Relaxed structures from a DFT study of a free-standing (210) film of 3 cation layers cut from antipolar orthorhombic (Pbca) HfO2; indexed on a 10.0 × 5.2 × 5.0 Å cell, bare

They can include metastable forms, forms that only their symmetry keeps from distorting, and reference structures, such as a clean host or a free molecule. Many lattices were held, and may come from another functional. Learned potentials proposed many of the starting structures, and made any amorphous part.

A film (12 Hf and 24 O atoms), relaxed in r2SCAN+rVV10:
36
Lattice="5.0416 0 0 0 14.4336 0 0 0 18.7" pbc="T T F"
O 3.988 2.271 7.016
O 3.578 9.488 7.016
Hf 3.6 0.403 7.792
Hf 3.965 7.62 7.793
Hf 3.813 4.085 7.91
O 2.646 5.774 7.89
Hf 3.753 11.302 7.909
O 4.919 12.992 7.89
O 0.041 5.7 8.074
O 2.483 12.917 8.074
O 1.875 1.149 8.265
O 0.649 8.366 8.266
O 0.038 3.535 9.399
O 2.487 10.751 9.399
O 4.461 0.789 9.51
O 2.578 3.653 9.484
O 3.105 8.006 9.51
O 4.988 10.87 9.484
Hf 1.33 5.429 9.71
Hf 1.195 12.645 9.709
Hf 1.314 1.924 10.027
Hf 1.21 9.141 10.027
O 0.612 7.168 10.581
O 1.912 14.385 10.581
O 3.112 5.682 11.094
O 4.454 12.899 11.093
Hf 3.96 3.742 11.163
Hf 3.606 10.959 11.163
Hf 3.771 0.385 11.307
Hf 3.795 7.602 11.307
O 0.622 4.653 11.483
O 1.902 11.868 11.482
O 2.653 2.156 11.564
O 4.914 9.373 11.565
O 0.013 1.898 11.683
O 2.512 9.115 11.684

A film (12 Hf and 24 O atoms), relaxed in r2SCAN+rVV10:
36
Lattice="5.0416 0 0 0 14.4336 0 0 0 19.2" pbc="T T F"
O 3.24 5.706 7.008
O 3.871 2.393 7.092
O 4.994 13.494 7.337
O 0.625 10.781 7.501
O 0.623 7.907 7.586
O 2.656 13.027 7.632
Hf 3.659 0.525 7.746
O 3.173 9.399 7.668
Hf 3.845 7.321 7.929
Hf 3.844 11.383 7.939
Hf 3.763 4.111 8.091
O 1.815 0.924 8.493
Hf 1.34 9.371 8.669
Hf 1.157 13.284 8.917
O 4.811 5.782 9.102
O 4.48 0.334 9.597
O 4.79 3.109 9.564
O 2.392 3.983 9.553
O 2.596 7.55 9.599
O 2.395 11.113 9.646
O 4.791 11.993 9.634
O 4.812 9.318 10.096
Hf 1.16 1.821 10.278
Hf 1.34 5.729 10.529
O 1.816 14.18 10.701
Hf 3.765 10.989 11.108
Hf 3.845 3.715 11.26
Hf 3.846 7.779 11.269
Hf 3.66 0.144 11.448
O 3.174 5.7 11.529
O 2.655 2.074 11.569
O 0.623 7.193 11.613
O 0.625 4.32 11.698
O 4.994 1.61 11.856
O 3.873 12.71 12.104
O 3.244 9.394 12.192

A film (12 Hf and 24 O atoms), relaxed in r2SCAN+rVV10:
36
Lattice="5.0416 0 0 0 14.4336 0 0 0 19.7" pbc="T T F"
O 4.449 2.736 7.016
O 4.284 9.046 7.155
O 3.206 5.813 7.258
O 4.85 13.702 7.402
Hf 3.923 0.963 7.706
Hf 4.149 4.325 8.123
O 2.021 0.855 8.208
Hf 4.01 7.349 8.213
O 2.244 11.995 8.225
Hf 3.589 10.511 8.259
O 0.439 5.872 8.408
Hf 1.111 13.455 8.917
O 2.647 9.069 9.2
O 4.716 1.042 9.491
O 2.886 3.474 9.504
O 4.934 10.689 9.666
O 0.314 3.882 9.919
O 3.031 6.563 9.863
O 0.181 7.788 9.972
Hf 1.449 2.013 10.209
O 4.629 13.082 10.273
Hf 1.239 5.765 10.393
O 2.069 14.409 10.543
Hf 1.276 9.448 10.696
O 2.202 11.15 11.257
Hf 3.908 0.296 11.421
Hf 3.874 3.708 11.394
Hf 3.881 7.537 11.518
Hf 4.073 11.576 11.536
O 2.747 2.052 11.735
O 0.119 1.98 11.774
O 2.27 4.78 11.774
O 4.767 5.766 11.828
O 2.004 7.965 11.878
O 4.612 9.524 11.966
O 3.948 13.182 12.684
